Relaxed structures from a DFT study of HNMe2 adsorbed on hydroxylated monoclinic ZrO2(-111), with 4.5 bridging OH per nm²

They can include metastable forms and reference structures, such as a clean host or a free molecule. Learned potentials proposed many of the starting structures, and made any amorphous part.

A slab (C2H19NO78Zr36), relaxed in r2SCAN+rVV10 with the first 45 atoms held:
136
Lattice="11.9703 0 0 -4.9808 11.1149 0 0 0 31" pbc="T T F"
H 0.136 2.003 5.001
H 6.455 5.707 5.001
H 0.808 9.414 5
H 7.439 2.711 5.131
H 1.79 6.416 5.131
H -3.862 10.115 5.135
O -0.314 2.757 5.399
O 6.005 6.461 5.4
O 0.357 10.167 5.4
O 7.946 3.331 5.665
O 2.297 7.037 5.664
O -3.355 10.739 5.665
O 10.665 0.424 6.316
O 5.014 4.129 6.315
O -0.636 7.834 6.316
O 4.149 0.677 6.63
O 8.146 0.699 6.563
Zr 9.684 2.355 6.648
O -1.501 4.382 6.631
O 2.496 4.404 6.561
Zr 4.033 6.059 6.648
O -3.155 8.109 6.562
O 4.819 8.087 6.63
Zr -1.617 9.764 6.647
Zr 3.741 2.632 7.046
Zr -1.91 6.337 7.046
Zr 4.411 10.042 7.046
Zr 6.226 0.108 7.101
Zr 0.575 3.813 7.1
Zr 6.894 7.518 7.101
O 1.75 2.014 7.175
O 8.07 5.719 7.178
O 2.42 9.424 7.178
Zr 0.501 0.4 7.405
Zr 6.821 4.106 7.405
Zr 1.17 7.811 7.405
O 5.89 2.14 7.743
O 0.24 5.845 7.743
O 6.559 9.55 7.743
O -0.659 2.231 8.026
O 5.661 5.936 8.027
O 0.011 9.641 8.027
O 8.57 3.07 8.241
O 2.919 6.775 8.241
O -2.731 10.48 8.24
O 3.798 3.023 8.975
O -1.86 6.702 8.995
O 4.471 10.43 8.99
O 6.684 0.182 9.306
O 1.024 3.907 9.311
O 7.358 7.597 9.329
O 0.239 0.31 9.545
O 6.568 4.027 9.544
O 0.912 7.726 9.545
Zr 5.566 2.027 9.835
Zr -0.095 5.736 9.845
Zr 6.229 9.444 9.854
O 4.252 0.46 10.021
O 4.919 7.88 10.014
O -1.407 4.165 10.053
Zr -0.274 2.336 10.163
Zr 6.041 6.042 10.175
Zr 0.389 9.745 10.169
Zr -2.677 10.957 10.25
Zr 8.615 3.538 10.288
Zr 2.971 7.271 10.256
O 9.751 1.727 10.442
O 4.09 5.446 10.413
O -1.565 9.124 10.405
Zr 8.422 0.163 10.581
Zr 2.775 3.877 10.562
Zr -2.878 7.561 10.6
O 1.802 1.872 10.841
O 8.101 5.553 10.921
O 2.456 9.293 10.886
O 7.295 1.987 11.072
O 1.65 5.711 11.107
O -3.999 9.4 11.119
O 4.54 2.918 11.402
O -1.103 6.595 11.452
O 5.214 10.307 11.455
O -0.184 2.815 12.184
O 6.088 6.537 12.201
O 0.435 10.184 12.193
O 3.341 7.378 12.394
O -2.297 11.061 12.384
O 8.959 3.615 12.516
O 8.115 0.065 12.695
O 2.453 3.759 12.66
O -3.213 7.451 12.704
Zr 1.565 1.764 12.984
Zr 2.189 9.192 13.026
Zr 7.827 5.467 13.056
O 0.263 0.188 13.241
Zr 4.576 3.258 13.341
O 6.571 3.875 13.335
Zr 2.142 5.801 13.314
O 0.941 7.588 13.294
Zr -3.546 9.494 13.328
Zr 7.726 2.037 13.391
Zr -1.057 6.967 13.39
Zr 5.263 10.72 13.396
O 5.727 1.441 13.657
Zr -1.226 3.569 13.793
O 4.177 5.235 13.785
Zr 4.97 7.269 13.789
O -1.473 8.909 13.816
Zr -0.684 10.96 13.773
O 9.821 1.59 13.938
O 0.211 5.2 13.868
O 6.503 8.932 13.879
O 3.308 1.78 14.13
O -2.331 5.437 14.122
O 3.999 9.197 14.11
O 0.547 2.558 14.7
O 6.697 6.307 14.777
O 1.082 10.026 14.763
O 3.022 6.866 15.033
O -2.663 10.564 15.02
H 1.073 3.148 15.247
H 7.205 6.947 15.285
H 1.607 10.668 15.256
H 1.868 0.218 15.388
O 7.736 2.292 15.433
H 2.569 7.622 15.423
H 6.9 2.588 15.804
H 9.184 3.292 16.017
N 10.196 3.45 16.148
H 10.492 1.384 16.301
H -2.057 5.507 16.45
C 10.659 2.275 16.9
C -1.559 4.672 16.935
H -0.489 4.885 16.993
H -0.247 2.364 17.114
H 10.113 2.186 17.846
H -1.943 4.559 17.956

A slab (C2H19NO78Zr36), relaxed in r2SCAN+rVV10 with the first 45 atoms held:
136
Lattice="11.9703 0 0 -4.9808 11.1149 0 0 0 31" pbc="T T F"
H 0.136 2.003 5.001
H 6.455 5.707 5.001
H 0.808 9.414 5
H 7.439 2.711 5.131
H 1.79 6.416 5.131
H -3.862 10.115 5.135
O -0.314 2.757 5.399
O 6.005 6.461 5.4
O 0.357 10.167 5.4
O 7.946 3.331 5.665
O 2.297 7.037 5.664
O -3.355 10.739 5.665
O 10.665 0.424 6.316
O 5.014 4.129 6.315
O -0.636 7.834 6.316
O 4.149 0.677 6.63
O 8.146 0.699 6.563
Zr 9.684 2.355 6.648
O -1.501 4.382 6.631
O 2.496 4.404 6.561
Zr 4.033 6.059 6.648
O -3.155 8.109 6.562
O 4.819 8.087 6.63
Zr -1.617 9.764 6.647
Zr 3.741 2.632 7.046
Zr -1.91 6.337 7.046
Zr 4.411 10.042 7.046
Zr 6.226 0.108 7.101
Zr 0.575 3.813 7.1
Zr 6.894 7.518 7.101
O 1.75 2.014 7.175
O 8.07 5.719 7.178
O 2.42 9.424 7.178
Zr 0.501 0.4 7.405
Zr 6.821 4.106 7.405
Zr 1.17 7.811 7.405
O 5.89 2.14 7.743
O 0.24 5.845 7.743
O 6.559 9.55 7.743
O -0.659 2.231 8.026
O 5.661 5.936 8.027
O 0.011 9.641 8.027
O 8.57 3.07 8.241
O 2.919 6.775 8.241
O -2.731 10.48 8.24
O 3.796 3.014 8.986
O -1.855 6.715 8.989
O 4.468 10.422 8.988
O 6.686 0.197 9.316
O 1.032 3.9 9.316
O 7.356 7.604 9.32
O 0.243 0.315 9.546
O 6.562 4.02 9.546
O 0.91 7.724 9.546
Zr 5.561 2.03 9.844
Zr -0.09 5.735 9.844
Zr 6.233 9.44 9.845
O 4.246 0.466 10.01
O -1.405 4.167 10.021
O 4.917 7.874 10.014
Zr -0.283 2.339 10.17
Zr 6.036 6.044 10.169
Zr 0.387 9.749 10.168
Zr 8.618 3.551 10.267
Zr 2.968 7.264 10.264
Zr -2.68 10.967 10.264
O 9.742 1.724 10.42
O 4.09 5.433 10.418
O -1.561 9.135 10.417
Zr 8.423 0.158 10.584
Zr 2.772 3.867 10.581
Zr -2.876 7.57 10.588
O 1.776 1.877 10.886
O 8.098 5.574 10.892
O 2.447 9.286 10.883
O 7.299 1.994 11.117
O 1.649 5.699 11.111
O -3.998 9.405 11.114
O 4.539 2.894 11.432
O -1.11 6.589 11.441
O 5.215 10.296 11.438
O -0.23 2.829 12.201
O 6.093 6.535 12.197
O 0.439 10.239 12.186
O 8.987 3.641 12.41
O 3.342 7.359 12.395
O -2.301 11.074 12.398
O 8.104 0.052 12.684
O 2.444 3.756 12.687
O -3.205 7.46 12.693
Zr 1.532 1.779 13.026
Zr 7.844 5.481 13.026
Zr 2.186 9.198 13.03
O 0.273 0.18 13.261
Zr 7.76 2.067 13.346
O 6.592 3.881 13.296
Zr 2.118 5.793 13.328
O 0.939 7.587 13.267
Zr -3.525 9.499 13.331
Zr 4.593 3.261 13.37
Zr -1.049 6.966 13.379
Zr 5.275 10.669 13.377
O 5.815 1.499 13.804
O 9.837 1.508 13.841
Zr -1.344 3.541 13.787
O 4.185 5.224 13.803
Zr 4.968 7.244 13.785
O -1.455 8.922 13.803
Zr -0.662 10.953 13.792
O 0.193 5.194 13.87
O 6.521 8.908 13.879
O 3.321 1.772 14.129
O -2.325 5.465 14.112
O 4.004 9.166 14.099
O 1.101 10.035 14.736
O 0.396 2.566 14.771
O 6.717 6.279 14.769
O 3.001 6.852 15.036
O -2.638 10.552 15.036
O 8.665 3.162 15.064
H 1.689 10.712 15.161
H 0.91 3.204 15.276
H 7.224 6.94 15.253
H 1.894 0.196 15.427
H 8.225 3.941 15.425
H 2.546 7.611 15.421
H 8.391 1.383 16.057
N 7.715 0.648 16.267
H 6.222 2.101 16.474
H 4.231 10.301 16.455
C 6.624 1.253 17.028
C 3.39 10.698 17.024
H 5.822 0.522 17.163
H 2.684 9.879 17.181
H 6.942 1.596 18.022
H 3.746 11.038 18.005
